Relaxed structures: Fm-3m Cu(100) on P213 ZrOS(100)

5 cells of Cu(100) on 1 of ZrOS(100), with [031] along [010]; the film is strained by +1.1% and +1.1% in the plane and −1.6% along its normal. The learned potential PET-MAD placed the film on the substrate, for up to three pairs of terminations. DFT then relaxed up to 6 Å on each side of the interface, with the rest of the substrate held and the rest of the film rigid, and the same atoms of each slab alone.

The interface (Cu35O14S14Zr14), relaxed in r2SCAN+rVV10:
77
Lattice="5.708 0 0 0 5.708 0 0 0 44.8" pbc="T T F"
S 2.578 2.355 6.887
O 5.412 3.293 7.045
Zr 1.189 4.28 7.73
Zr 4.662 1.896 8.278
O 0.548 0.471 8.549
S 3.433 5.222 8.801
O 3.439 2.306 9.899
S 0.511 3.268 9.889
Zr 1.829 0.99 10.184
Zr 3.849 3.899 11.161
S 5.26 0.463 11.639
O 2.299 5.192 11.565
S 2.381 2.381 12.607
O 5.168 3.394 12.674
Zr 1.022 4.686 13.157
Zr 4.686 1.832 13.966
O 0.54 0.54 14.448
S 3.327 5.235 14.515
O 3.394 2.314 15.528
S 0.473 3.327 15.461
Zr 1.832 1.022 16.011
Zr 3.876 3.876 16.82
O 2.314 5.168 17.302
S 5.235 0.473 17.369
S 2.381 2.381 18.315
O 5.168 3.394 18.382
Zr 1.022 4.686 18.865
Zr 4.686 1.832 19.674
O 0.54 0.54 20.156
S 3.327 5.235 20.223
O 3.389 2.323 21.242
S 0.468 3.325 21.176
Zr 1.833 1.025 21.706
Zr 3.871 3.869 22.553
S 5.216 0.454 22.99
O 2.31 5.168 22.996
S 2.34 2.366 24.061
O 5.159 3.402 24.156
Zr 1.012 4.707 24.55
Zr 4.625 1.73 25.273
O 0.36 0.463 25.783
S 3.231 5.161 26.008
Cu 4.148 3.359 27.506
Cu 2.995 1.128 27.585
Cu 0.677 2.292 27.556
Cu 1.837 4.43 27.634
Cu 5.339 5.605 27.596
Cu 1.287 0.518 29.335
Cu 4.715 1.653 29.297
Cu 2.441 2.761 29.324
Cu 0.14 3.938 29.33
Cu 3.582 5.07 29.351
Cu 2.999 1.073 31.079
Cu 0.714 2.221 31.073
Cu 4.151 3.351 31.07
Cu 1.866 4.492 31.06
Cu 5.281 5.654 31.07
Cu 1.289 0.504 32.817
Cu 4.714 1.646 32.817
Cu 2.431 2.787 32.817
Cu 0.148 3.929 32.817
Cu 3.573 5.071 32.817
Cu 3.002 1.074 34.541
Cu 0.719 2.216 34.541
Cu 4.143 3.357 34.541
Cu 1.86 4.499 34.541
Cu 5.285 5.64 34.541
Cu 1.288 0.505 36.293
Cu 4.712 1.646 36.293
Cu 2.429 2.788 36.293
Cu 0.146 3.93 36.293
Cu 3.571 5.071 36.293
Cu 2.999 1.075 37.982
Cu 0.716 2.217 37.982
Cu 4.141 3.358 37.982
Cu 1.857 4.5 37.982
Cu 5.282 5.642 37.982

The strained slab of Fm-3m Cu(100) alone (Cu35), relaxed in r2SCAN+rVV10:
35
Lattice="5.708 0 0 0 5.708 0 0 0 24" pbc="T T F"
Cu 2.981 1.048 6.804
Cu 0.697 2.191 6.805
Cu 4.122 3.331 6.805
Cu 1.838 4.473 6.805
Cu 5.264 5.615 6.804
Cu 1.268 0.478 8.502
Cu 4.693 1.619 8.502
Cu 2.41 2.76 8.502
Cu 0.127 3.903 8.502
Cu 3.552 5.044 8.501
Cu 2.981 1.048 10.254
Cu 0.698 2.191 10.254
Cu 4.122 3.332 10.254
Cu 1.84 4.474 10.254
Cu 5.264 5.615 10.254
Cu 1.269 0.478 12.001
Cu 4.693 1.62 12.001
Cu 2.41 2.761 12.001
Cu 0.127 3.903 12.001
Cu 3.552 5.045 12.001
Cu 2.981 1.048 13.724
Cu 0.698 2.19 13.724
Cu 4.123 3.331 13.724
Cu 1.839 4.473 13.724
Cu 5.264 5.614 13.724
Cu 1.267 0.479 15.476
Cu 4.691 1.621 15.476
Cu 2.408 2.762 15.476
Cu 0.125 3.904 15.476
Cu 3.55 5.045 15.476
Cu 2.978 1.05 17.165
Cu 0.695 2.191 17.165
Cu 4.12 3.333 17.165
Cu 1.837 4.474 17.165
Cu 5.261 5.616 17.165

The interface (Cu35O14S14Zr14), relaxed in r2SCAN+rVV10:
77
Lattice="5.708 0 0 0 5.708 0 0 0 44.8" pbc="T T F"
O 0.837 0.576 7.074
Zr 4.854 1.415 7.243
S 3.427 5.129 7.173
O 3.295 2.33 8.223
S 0.43 3.29 8.18
Zr 1.885 0.961 8.713
Zr 3.895 3.849 9.487
S 5.213 0.503 9.937
O 2.337 5.128 10.012
S 2.393 2.365 11.033
O 5.17 3.416 11.082
Zr 1.05 4.66 11.55
Zr 4.686 1.832 12.339
O 0.54 0.54 12.821
S 3.327 5.235 12.888
S 0.473 3.327 13.834
O 3.394 2.314 13.902
Zr 1.832 1.022 14.384
Zr 3.876 3.876 15.193
S 5.235 0.473 15.742
O 2.314 5.168 15.675
S 2.381 2.381 16.688
O 5.168 3.394 16.756
Zr 1.022 4.686 17.238
Zr 4.686 1.832 18.047
O 0.54 0.54 18.529
S 3.327 5.235 18.596
S 0.473 3.327 19.542
O 3.394 2.314 19.61
Zr 1.832 1.022 20.092
Zr 3.894 3.879 20.907
O 2.311 5.149 21.348
S 5.228 0.469 21.403
S 2.359 2.366 22.43
O 5.178 3.403 22.479
Zr 1.034 4.704 22.925
Zr 4.655 1.841 23.744
O 0.425 0.526 24.177
S 3.276 5.201 24.271
S 0.558 3.419 25.332
Zr 1.912 1.216 25.399
O 3.603 2.228 25.398
Cu 5.085 4.306 27.314
Cu 3.987 1.948 27.371
Cu 1.593 3.147 27.464
Cu 2.783 5.365 27.519
Cu 0.547 0.784 27.645
Cu 3.393 3.661 29.15
Cu 4.498 0.222 29.183
Cu 2.274 1.439 29.173
Cu 5.606 2.551 29.201
Cu 1.079 4.771 29.249
Cu 0.521 0.824 30.933
Cu 1.664 3.088 30.949
Cu 2.794 5.386 30.941
Cu 3.943 1.949 30.956
Cu 5.065 4.244 30.963
Cu 4.509 0.244 32.702
Cu 2.226 1.386 32.702
Cu 5.651 2.527 32.702
Cu 3.368 3.669 32.702
Cu 1.085 4.811 32.702
Cu 0.514 0.814 34.425
Cu 3.939 1.956 34.425
Cu 1.655 3.097 34.425
Cu 5.08 4.239 34.425
Cu 2.797 5.38 34.425
Cu 4.508 0.245 36.177
Cu 2.224 1.386 36.177
Cu 5.649 2.528 36.177
Cu 3.366 3.67 36.177
Cu 1.083 4.811 36.177
Cu 0.511 0.815 37.867
Cu 3.936 1.957 37.867
Cu 1.653 3.099 37.867
Cu 5.077 4.24 37.867
Cu 2.794 5.382 37.867

The interface (Cu35O14S14Zr14), relaxed in r2SCAN+rVV10:
77
Lattice="5.708 0 0 0 5.708 0 0 0 46.08" pbc="T T F"
S 5.55 0.614 6.913
O 5.296 3.346 7.93
Zr 0.767 4.808 8.464
Zr 4.797 1.88 9.091
S 3.228 5.301 9.444
O 0.475 0.588 9.82
O 3.336 2.386 10.563
S 0.463 3.357 10.724
Zr 1.879 1.055 11.216
Zr 3.884 3.859 11.956
O 2.33 5.158 12.44
S 5.209 0.477 12.557
S 2.381 2.381 13.473
O 5.168 3.394 13.54
Zr 1.022 4.686 14.022
Zr 4.686 1.832 14.832
O 0.54 0.54 15.314
S 3.327 5.235 15.381
S 0.473 3.327 16.327
O 3.394 2.314 16.394
Zr 1.832 1.022 16.876
Zr 3.876 3.876 17.686
S 5.235 0.473 18.235
O 2.314 5.168 18.168
S 2.381 2.381 19.181
O 5.168 3.394 19.248
Zr 1.022 4.686 19.73
Zr 4.686 1.832 20.54
O 0.54 0.54 21.022
S 3.327 5.235 21.089
O 3.367 2.312 22.08
S 0.473 3.33 22.05
Zr 1.825 1.018 22.594
Zr 3.827 3.862 23.369
S 5.193 0.484 23.854
O 2.346 5.197 23.926
O 5.074 3.421 24.931
S 2.388 2.35 24.96
Zr 0.925 4.641 25.326
Zr 4.813 1.772 26.232
O 0.363 0.327 26.634
S 0.649 3.319 27.553
Cu 3.498 0.69 28.78
Cu 4.515 2.919 28.841
Cu 2.394 4.155 28.799
Cu 5.688 5.256 28.762
Cu 1.279 1.698 28.915
Cu 1.757 0.06 30.579
Cu 5.197 1.206 30.572
Cu 2.917 2.381 30.599
Cu 0.613 3.523 30.607
Cu 4.036 4.662 30.565
Cu 3.473 0.652 32.332
Cu 1.201 1.795 32.319
Cu 4.622 2.927 32.318
Cu 2.331 4.085 32.335
Cu 0.032 5.218 32.337
Cu 1.76 0.081 34.076
Cu 5.185 1.223 34.076
Cu 2.902 2.365 34.076
Cu 0.619 3.506 34.076
Cu 4.043 4.648 34.076
Cu 3.473 0.651 35.799
Cu 1.189 1.793 35.799
Cu 4.614 2.934 35.799
Cu 2.331 4.076 35.799
Cu 0.048 5.218 35.799
Cu 1.758 0.082 37.552
Cu 5.183 1.223 37.552
Cu 2.9 2.365 37.552
Cu 0.617 3.507 37.552
Cu 4.041 4.648 37.552
Cu 3.47 0.652 39.241
Cu 1.186 1.794 39.241
Cu 4.611 2.936 39.241
Cu 2.328 4.077 39.241
Cu 0.045 5.219 39.241
